Relaxed structures: Fm-3m TiN(100) on Fm-3m Ca(100)

9 cells of TiN(100) on 5 of Ca(100), with [01-1] along [01-3]; the film is strained by −2.2% and −2.2% in the plane and +0.9% along its normal. The learned potential PET-MAD placed the film on the substrate, for up to three pairs of terminations. DFT then relaxed up to 6 Å on each side of the interface, with the rest of the substrate held and the rest of the film rigid, and the same atoms of each slab alone.

The interface (25 Ca, 54 N and 54 Ti atoms), relaxed in r2SCAN+rVV10:
133
Lattice="3.928 7.8559 0 -7.8559 3.928 0 0 0 38.4" pbc="T T F"
Ca -3.929 3.919 7.034
Ca -0.001 3.919 7.034
Ca -3.929 7.847 7.034
Ca -0.001 7.847 7.034
Ca -3.929 11.775 7.034
Ca -1.967 1.96 9.718
Ca -5.895 5.888 9.718
Ca -1.967 5.888 9.718
Ca 1.961 5.888 9.718
Ca -1.967 9.816 9.718
Ca 0 0 12.478
Ca -3.928 3.928 12.478
Ca 0 3.928 12.478
Ca -3.928 7.856 12.478
Ca 0 7.856 12.478
Ca -1.957 1.995 15.214
Ca -5.91 5.889 15.206
Ca -1.923 5.887 15.217
Ca 1.968 5.863 15.209
Ca -1.959 9.821 15.189
Ca 0.064 3.893 17.971
Ca -4.138 4.114 18.03
Ca 3.747 7.636 18.027
Ca -3.699 7.685 18.025
Ca 0.176 8.079 18.028
N 0.618 1.996 20.525
N -1.971 3.312 20.535
N -4.582 4.575 20.464
N 1.936 4.58 20.529
N -0.65 5.902 20.539
N -3.303 7.245 20.464
N 3.284 7.235 20.463
N 0.614 8.513 20.464
N -1.981 9.839 20.598
Ti -1.341 1.365 20.722
Ti -2.597 5.272 20.728
Ti -5.289 6.549 20.722
Ti 1.31 6.528 20.727
Ti -3.948 2.607 20.779
Ti -6.532 3.944 20.777
Ti -1.354 7.879 20.777
Ti -3.941 9.213 20.776
Ti -0.019 3.95 20.865
N -1.327 1.336 22.733
N -2.626 5.258 22.736
N -5.261 6.563 22.733
N 1.296 6.557 22.736
Ti 0.638 1.969 22.816
N -3.945 2.63 22.756
Ti -1.994 3.292 22.819
N -6.554 3.946 22.755
N -0.016 3.947 22.8
Ti -4.579 4.614 22.791
Ti 1.962 4.599 22.817
Ti -0.669 5.926 22.82
Ti -3.308 7.208 22.791
Ti 3.246 7.24 22.79
N -1.332 7.877 22.755
Ti 0.652 8.51 22.791
N -3.942 9.191 22.754
Ti -1.98 9.839 22.822
Ti -1.329 1.324 24.856
N 0.639 1.983 24.922
Ti -3.941 2.638 24.864
N -1.978 3.292 24.923
Ti -6.563 3.949 24.863
Ti -0.015 3.946 24.876
N -4.598 4.598 24.912
N 1.948 4.6 24.923
Ti -2.637 5.261 24.857
N -0.669 5.91 24.924
Ti -5.248 6.56 24.856
Ti 1.299 6.569 24.857
N -3.288 7.223 24.912
N 3.262 7.219 24.912
Ti -1.323 7.872 24.864
N 0.636 8.529 24.912
Ti -3.945 9.183 24.864
N -1.979 9.838 24.93
N -1.323 1.327 26.998
Ti 0.64 1.983 27.031
N -3.942 2.636 26.998
Ti -1.979 3.293 27.031
N -6.561 3.945 26.998
N -0.014 3.945 26.998
Ti -4.598 4.602 27.031
Ti 1.949 4.602 27.031
N -2.633 5.255 26.998
Ti -0.67 5.911 27.031
N -5.251 6.564 26.998
N 1.295 6.564 26.998
Ti -3.288 7.221 27.031
Ti 3.258 7.221 27.031
N -1.323 7.873 26.998
Ti 0.64 8.53 27.031
N -3.942 9.183 26.998
Ti -1.979 9.839 27.031
Ti -1.327 1.326 29.121
N 0.639 1.98 29.143
Ti -3.945 2.636 29.121
N -1.98 3.29 29.143
Ti -6.564 3.945 29.121
Ti -0.017 3.945 29.121
N -4.598 4.599 29.143
N 1.948 4.599 29.143
Ti -2.636 5.254 29.121
N -0.67 5.908 29.143
Ti -5.255 6.564 29.121
Ti 1.292 6.564 29.121
N -3.289 7.218 29.143
N 3.257 7.218 29.143
Ti -1.327 7.873 29.121
N 0.639 8.527 29.143
Ti -3.945 9.182 29.121
N -1.98 9.836 29.143
Ti 0.639 1.981 31.146
Ti -1.98 3.291 31.146
Ti -4.599 4.6 31.146
Ti 1.948 4.6 31.146
Ti -0.671 5.909 31.146
Ti -3.289 7.218 31.146
Ti 3.257 7.219 31.146
Ti 0.638 8.528 31.146
Ti -1.98 9.837 31.146
N -1.325 1.328 31.354
N -3.944 2.637 31.354
N -6.563 3.946 31.354
N -0.016 3.946 31.354
N -2.635 5.256 31.354
N -5.253 6.565 31.354
N 1.293 6.565 31.354
N -1.325 7.874 31.354
N -3.944 9.184 31.354

The strained slab of Fm-3m TiN(100) alone (54 N and 54 Ti atoms), relaxed in r2SCAN+rVV10:
108
Lattice="3.928 7.8559 0 -7.8559 3.928 0 0 0 24" pbc="T T F"
N 0.643 1.982 6.624
N -1.976 3.292 6.624
N -4.595 4.601 6.624
N 1.952 4.601 6.624
N -0.667 5.91 6.624
N -3.285 7.22 6.624
N 3.261 7.22 6.624
N 0.643 8.529 6.624
N -1.976 9.838 6.624
Ti -1.321 1.328 6.818
Ti -3.94 2.637 6.818
Ti -6.559 3.946 6.818
Ti -0.012 3.946 6.818
Ti -2.631 5.256 6.818
Ti -5.249 6.565 6.818
Ti 1.297 6.565 6.818
Ti -1.321 7.874 6.818
Ti -3.94 9.184 6.818
N -1.321 1.328 8.801
N -3.94 2.637 8.801
N -6.558 3.946 8.801
N -0.012 3.946 8.801
N -2.631 5.256 8.801
N -5.249 6.565 8.801
N 1.297 6.565 8.801
N -1.321 7.875 8.801
N -3.94 9.184 8.801
Ti 0.642 1.982 8.869
Ti -1.976 3.292 8.869
Ti -4.594 4.601 8.869
Ti 1.952 4.601 8.869
Ti -0.667 5.91 8.869
Ti -3.285 7.22 8.869
Ti 3.261 7.22 8.869
Ti 0.643 8.529 8.869
Ti -1.976 9.838 8.869
Ti -1.321 1.327 10.912
Ti -3.94 2.637 10.912
Ti -6.559 3.946 10.912
Ti -0.012 3.946 10.912
Ti -2.631 5.256 10.912
Ti -5.249 6.565 10.912
Ti 1.297 6.565 10.912
Ti -1.321 7.874 10.912
Ti -3.94 9.184 10.912
N 0.643 1.983 10.976
N -1.976 3.292 10.976
N -4.595 4.601 10.976
N 1.952 4.601 10.976
N -0.666 5.91 10.976
N -3.285 7.22 10.976
N 3.261 7.22 10.976
N 0.643 8.529 10.976
N -1.976 9.838 10.976
N -1.32 1.327 13.052
Ti 0.643 1.983 13.085
N -3.939 2.636 13.052
Ti -1.976 3.292 13.085
N -6.558 3.945 13.052
N -0.011 3.945 13.052
Ti -4.595 4.602 13.085
Ti 1.952 4.602 13.085
N -2.63 5.255 13.052
Ti -0.667 5.911 13.085
N -5.248 6.564 13.052
N 1.298 6.564 13.052
Ti -3.285 7.22 13.085
Ti 3.261 7.22 13.085
N -1.321 7.873 13.052
Ti 0.643 8.53 13.085
N -3.939 9.182 13.052
Ti -1.976 9.839 13.085
Ti -1.324 1.326 15.175
N 0.642 1.98 15.198
Ti -3.943 2.636 15.175
N -1.977 3.29 15.198
Ti -6.561 3.945 15.175
Ti -0.015 3.945 15.175
N -4.595 4.599 15.198
N 1.951 4.599 15.198
Ti -2.633 5.254 15.175
N -0.667 5.908 15.198
Ti -5.252 6.563 15.175
Ti 1.295 6.564 15.175
N -3.286 7.218 15.198
N 3.26 7.218 15.198
Ti -1.324 7.873 15.175
N 0.642 8.527 15.198
Ti -3.943 9.182 15.175
N -1.977 9.836 15.198
Ti 0.641 1.981 17.2
Ti -1.977 3.29 17.2
Ti -4.596 4.6 17.2
Ti 1.951 4.6 17.2
Ti -0.668 5.909 17.2
Ti -3.287 7.218 17.2
Ti 3.26 7.218 17.2
Ti 0.641 8.528 17.2
Ti -1.977 9.837 17.2
N -1.322 1.327 17.408
N -3.941 2.637 17.408
N -6.56 3.946 17.408
N -0.013 3.946 17.408
N -2.632 5.255 17.408
N -5.25 6.565 17.408
N 1.296 6.565 17.408
N -1.322 7.874 17.408
N -3.941 9.184 17.408
